Relaxed point defects in SbCdNi6 (Fm-3m)

Each is one defect in a periodic cell, named by the atoms that it adds and removes. Nearby atoms may have rearranged, and its site needn't be the most stable one. Unless it was free, the lattice is the bulk crystal's, which may come from another functional.

One Ni vacancy (Cd8Ni47Sb8, net moment 13.6 μB), relaxed in r2SCAN:
63
Lattice="7.3695 0 -7.3695 -7.3695 -7.3695 0 0 7.3695 -7.3695" pbc="T T T"
Ni 0 -1.82 -12.902
Ni 1.895 3.697 -12.871
Cd 0 0.11 -11.164
Sb 0 -3.682 -11.052
Ni -1.809 -1.81 -11.059
Ni 1.809 -1.81 -11.059
Ni 1.895 1.868 -11.042
Cd 3.728 3.7 -11.039
Ni 1.838 5.514 -11.045
Ni 0 -5.532 -9.19
Ni -1.809 -3.689 -9.18
Ni 1.809 -3.689 -9.18
Ni -3.666 -1.842 -9.212
Ni 0 -1.842 -9.212
Ni 3.666 -1.842 -9.212
Ni -1.809 0.004 -9.244
Ni 1.809 0.004 -9.244
Ni 0 1.847 -9.234
Ni 3.685 1.842 -9.212
Ni 1.838 3.694 -9.225
Ni 1.838 7.36 -9.199
Ni -1.809 -1.875 -7.365
Ni 1.809 -1.875 -7.365
Cd -3.641 -0.015 -7.385
Sb 0 -0.002 -7.372
Cd 3.641 -0.015 -7.385
Ni -5.474 1.816 -7.382
Ni -1.831 1.847 -7.378
Ni 1.831 1.847 -7.378
Ni 5.474 1.816 -7.382
Cd 0 3.694 -7.379
Sb 3.674 3.69 -7.375
Ni 1.838 5.54 -7.379
Sb 0 -7.299 -7.299
Cd 0 -3.795 -7.26
Ni -5.474 -0.012 -5.553
Ni 5.474 -0.012 -5.553
Ni -1.895 -3.673 -5.501
Ni 0 -1.865 -5.522
Ni -3.685 -1.842 -5.527
Ni 3.685 -1.842 -5.527
Ni -1.831 -0.009 -5.523
Ni 1.831 -0.009 -5.523
Ni -3.666 1.842 -5.527
Ni 0 1.842 -5.527
Ni 3.666 1.842 -5.527
Ni -1.831 3.694 -5.532
Ni 1.831 3.694 -5.532
Sb 0 -3.755 -3.755
Ni -1.895 -5.501 -3.673
Cd -3.728 -3.67 -3.67
Ni -1.838 -1.856 -3.675
Sb -3.674 -0.005 -3.679
Cd 0 -0.009 -3.676
Sb 3.674 -0.005 -3.679
Ni -1.831 1.838 -3.676
Ni 1.831 1.838 -3.676
Ni -1.838 -3.675 -1.856
Ni -3.685 -5.527 -1.842
Ni 0 -1.842 -1.842
Ni -1.838 -0.009 -1.829
Sb -3.674 -3.679 -0.005
Ni -1.838 -1.829 -0.009

One Cd vacancy (Cd7Ni48Sb8, net moment 17.5 μB), relaxed in r2SCAN:
63
Lattice="7.3695 0 -7.3695 -7.3695 -7.3695 0 0 7.3695 -7.3695" pbc="T T T"
Ni 1.848 1.848 -14.729
Sb 3.685 3.685 -14.731
Ni 5.521 5.521 -14.729
Ni 1.848 0.01 -12.891
Ni 0.01 1.848 -12.891
Ni 7.36 5.521 -12.891
Ni 5.521 7.36 -12.891
Ni 3.685 1.916 -12.823
Ni 1.916 3.685 -12.823
Ni 5.453 3.685 -12.823
Ni 3.685 5.453 -12.823
Cd 0 0 -11.054
Sb 3.685 0.009 -11.054
Ni 1.916 1.916 -11.054
Ni 5.453 1.916 -11.054
Sb 0.009 3.685 -11.054
Sb 7.361 3.685 -11.054
Ni 1.916 5.453 -11.054
Ni 5.453 5.453 -11.054
Sb 3.685 7.361 -11.054
Ni 3.685 1.916 -9.286
Ni 1.916 3.685 -9.286
Ni 5.453 3.685 -9.286
Ni 3.685 5.453 -9.286
Ni -0.01 -1.848 -9.218
Ni -1.848 -0.01 -9.218
Ni 1.848 0.01 -9.218
Ni 5.521 0.01 -9.218
Ni 0.01 1.848 -9.218
Ni 7.36 1.848 -9.218
Ni 0.01 5.521 -9.218
Ni 1.848 7.36 -9.218
Cd 0 -3.685 -7.37
Ni -1.848 -1.848 -7.379
Ni 1.848 -1.848 -7.36
Cd -3.685 0 -7.37
Sb 0 0 -7.37
Cd 3.685 0 -7.37
Ni -1.848 1.848 -7.36
Ni 1.848 1.848 -7.379
Ni 5.521 1.848 -7.379
Cd 0 3.685 -7.37
Sb 3.685 3.685 -7.378
Ni 1.848 5.521 -7.379
Ni -1.842 -3.685 -5.528
Ni -3.685 -1.842 -5.528
Ni 0.01 -1.848 -5.521
Ni -1.848 0.01 -5.521
Ni 1.848 -0.01 -5.521
Ni -0.01 1.848 -5.521
Ni 3.685 1.842 -5.528
Ni 1.842 3.685 -5.528
Ni -1.842 -5.528 -3.685
Cd -3.685 -3.685 -3.685
Ni -5.528 -1.842 -3.685
Ni -1.842 -1.842 -3.685
Cd 0 0 -3.685
Ni 1.842 1.842 -3.685
Ni -3.685 -5.528 -1.842
Ni -5.528 -3.685 -1.842
Ni -1.842 -3.685 -1.842
Ni -3.685 -1.842 -1.842
Sb 0 0 0

One Sb vacancy (Cd8Ni48Sb7, net moment 18.1 μB), relaxed in r2SCAN:
63
Lattice="7.3695 0 -7.3695 -7.3695 -7.3695 0 0 7.3695 -7.3695" pbc="T T T"
Ni 1.774 0.006 -12.951
Ni 0.005 1.774 -12.951
Ni 0.016 -1.742 -12.91
Ni -1.743 0.016 -12.91
Ni 3.662 1.843 -12.889
Ni 1.843 3.662 -12.889
Ni 5.485 3.661 -12.834
Ni 3.661 5.485 -12.834
Ni -1.843 -1.842 -11.05
Sb 3.678 -0.003 -11.054
Sb -0.004 3.678 -11.054
Cd 0.015 0.015 -11.004
Ni 1.835 1.835 -11.032
Ni 5.525 1.826 -11.034
Cd 3.661 3.661 -10.99
Ni 1.826 5.525 -11.034
Ni -1.834 -3.707 -9.192
Ni 0.005 -1.855 -9.205
Ni -3.707 -1.834 -9.192
Ni -1.855 0.006 -9.205
Ni 1.877 -0.01 -9.17
Ni 3.698 1.796 -9.156
Ni -0.01 1.878 -9.17
Ni 1.796 3.699 -9.156
Cd 0.01 -3.698 -7.37
Ni 1.865 -1.854 -7.37
Ni -1.846 -1.845 -7.37
Cd 3.824 -0.143 -7.37
Cd -3.698 0.01 -7.37
Sb -0.004 -0.003 -7.37
Ni 5.613 1.737 -7.37
Ni 1.839 1.839 -7.37
Ni -1.854 1.865 -7.37
Sb 3.681 3.681 -7.37
Cd -0.144 3.825 -7.37
Ni 1.737 5.614 -7.37
Ni 1.877 -0.01 -5.569
Ni 3.698 1.796 -5.583
Ni -0.01 1.878 -5.569
Ni 1.796 3.699 -5.583
Ni -1.834 -3.707 -5.547
Ni 0.005 -1.855 -5.534
Ni -3.707 -1.834 -5.547
Ni -1.855 0.006 -5.534
Ni -1.845 -5.544 -3.705
Cd -3.708 -3.708 -3.749
Ni -5.544 -1.845 -3.705
Ni -1.843 -1.842 -3.689
Cd 0.015 0.015 -3.735
Sb 3.678 -0.003 -3.685
Ni 1.835 1.835 -3.707
Sb -0.004 3.678 -3.685
Ni -3.708 -5.526 -1.85
Ni -5.527 -3.708 -1.85
Ni -1.885 -3.708 -1.905
Ni -3.708 -1.885 -1.905
Ni 0.016 -1.742 -1.83
Ni -1.743 0.016 -1.83
Ni 1.774 0.006 -1.788
Ni 0.005 1.774 -1.788
Ni -5.572 -5.572 0
Sb -3.647 -3.647 0
Ni -0.028 -0.028 0
